Relaxed surfaces of OsTeSe (P213)

Miller indices refer to the conventional cell with roughly a = 6.2 Å. A slab's termination, or an adsorbate's site, needn't be the most stable one. Unless it was free, the lattice is the bulk crystal's, which may come from another functional.

A (100) slab (8 Os, 8 Se and 8 Te atoms), relaxed in r2SCAN:
24
Lattice="6.2171 0 0 0 6.2171 0 0 0 25.2646" pbc="T T F"
Te 2.254 2.278 7.154
Se 0.76 5.393 7.276
Os 6.195 3.208 8.057
Os 2.959 0 8.159
Te 5.391 0.799 8.698
Se 3.851 3.896 8.678
Se 2.329 0.771 10.316
Te 0.784 3.888 10.323
Os 3.139 3.053 11.024
Os 0.029 0.033 11.102
Se 5.452 2.339 11.844
Te 3.884 5.427 11.863
Te 2.333 2.318 13.402
Se 0.765 5.448 13.42
Os 6.188 3.142 14.163
Os 3.078 6.162 14.24
Te 5.433 0.779 14.942
Se 3.888 3.879 14.949
Se 2.366 0.788 16.587
Te 0.827 3.908 16.566
Os 3.258 3.109 17.105
Os 0.022 0.099 17.207
Se 5.458 2.284 17.989
Te 3.963 5.386 18.111

A (110) slab (12 Os, 12 Se and 12 Te atoms), relaxed in r2SCAN:
36
Lattice="6.2171 0 0 0 8.7923 0 0 0 27.6172" pbc="T T F"
Se 3.41 0.029 7.34
Te 0.692 7.679 8.218
Se 5.367 5.501 8.345
Os 3.232 6.696 8.395
Os 3.096 2.031 8.519
Te 5.601 2.196 9.207
Te 2.313 4.397 9.354
Os 6.178 4.467 10.493
Os 0.101 8.782 10.541
Se 2.396 1.087 10.572
Te 3.947 7.695 10.575
Se 3.893 4.385 11.588
Se 0.791 6.595 11.619
Se 5.492 1.131 12.681
Os 3.177 2.205 12.663
Te 0.803 3.31 12.687
Os 3.099 6.525 12.718
Te 5.472 6.595 13.803
Te 2.364 8.791 13.814
Os 6.208 0.069 14.899
Te 3.912 3.284 14.93
Se 2.383 5.463 14.936
Os 0.068 4.389 14.954
Se 0.785 2.209 16.03
Se 3.9 8.791 15.998
Se 5.505 5.508 17.045
Te 0.838 7.692 17.042
Os 3.07 2.127 17.125
Os 3.21 6.605 17.077
Te 5.421 2.197 18.264
Te 2.493 4.398 18.41
Os 6.205 4.564 19.098
Os 0.124 8.691 19.222
Se 2.258 1.094 19.273
Te 3.801 7.708 19.399
Se 0.302 6.566 20.277

A (211) slab (20 Os, 20 Se and 20 Te atoms), relaxed in r2SCAN with the first 24 atoms held:
60
Lattice="8.7923 0 0 0 10.7683 0 0 0 27.6721" pbc="T T F"
Te 0 2.245 11.626
Os 2.252 3.567 11.599
Os 6.594 3.655 11.63
Se 4.396 4.945 11.602
Te 6.594 7.624 11.63
Se 6.594 10.29 11.63
Se 3.322 1.356 12.278
Te 1.096 9.424 12.266
Os 4.342 7.157 12.868
Os 0 7.157 12.961
Te 5.498 2.245 13.535
Se 7.669 4.945 13.547
Se 0 1.356 14.14
Os 6.648 10.746 14.137
Os 2.198 0.066 14.168
Te 2.198 4.034 14.168
Se 2.198 6.7 14.168
Te 4.396 9.424 14.164
Te 5.492 5.834 14.804
Se 7.718 8.535 14.817
Os 8.738 3.567 15.406
Os 4.396 3.567 15.499
Se 3.273 1.356 16.086
Te 1.102 9.424 16.073
Te 0.377 6.125 7.42
Os 8.756 3.678 8.199
Te 5.118 9.117 8.375
Se 7.754 1.434 8.506
Te 4.38 6.015 8.937
Te 2.22 0.446 8.999
Se 2.088 3.177 9.11
Os 6.82 7.113 9.087
Os 2.139 7.323 9.182
Se 0.004 8.627 9.168
Te 5.484 2.213 9.637
Se 7.653 4.93 9.872
Os 8.753 10.746 10.349
Os 4.387 10.704 10.42
Te 1.136 5.858 11.032
Se 3.263 8.548 11.068
Te 0.024 5.858 16.579
Os 2.291 7.148 16.617
Te 6.545 0.423 16.695
Se 6.57 3.134 16.698
Os 6.61 7.266 16.758
Se 4.386 8.545 16.761
Se 3.39 4.998 17.204
Te 1.059 2.328 17.389
Os 4.198 0.087 17.886
Os 0.028 0.011 18.146
Se 7.536 8.565 18.73
Te 5.529 5.901 18.82
Os 2.092 4.059 18.97
Os 8.204 6.091 18.979
Os 6.786 3.575 19.062
Se 2.184 10.312 19.099
Te 1.913 6.928 19.292
Te 4.203 2.469 19.406
Se 7.31 1.221 19.646
Se 0.02 4.18 20.332

A (111) slab (12 Os, 12 Se and 12 Te atoms), relaxed in r2SCAN with the first 12 atoms held:
36
Lattice="8.7923 0 0 4.3961 7.6144 0 0 0 24.2596" pbc="T T F"
Te 9.888 1.905 10.779
Te 5.498 5.713 10.779
Te 10.99 7.611 10.779
Se 8.792 5.076 11.646
Os 6.648 3.776 12.102
Os 10.99 3.869 12.102
Os 8.738 7.583 12.102
Os 0 0 12.19
Te 4.396 2.538 12.569
Se 7.718 1.918 13.48
Se 12.065 5.725 13.48
Se 6.594 7.586 13.48
Te 4.842 0.209 7.285
Te 2.156 3.317 7.285
Te 6.191 4.089 7.285
Se 0 0 8.036
Os 4.396 2.538 8.594
Os 8.65 2.542 8.565
Os 11.058 6.22 8.565
Os 6.669 6.467 8.565
Te 8.792 5.076 9.032
Se 3.251 0.694 9.903
Se 6.566 2.469 9.903
Se 3.371 4.452 9.903
Te 9.934 3.145 14.374
Te 6.549 5.053 14.374
Te 9.894 7.03 14.374
Se 4.396 2.538 15.278
Os 2.32 1.097 15.572
Os 6.682 1.461 15.572
Os 4.186 5.056 15.572
Os 8.792 5.076 15.838
Te 0 0 16.351
Se 7.597 3.213 16.921
Se 11.003 4.973 16.921
Se 7.776 7.043 16.921
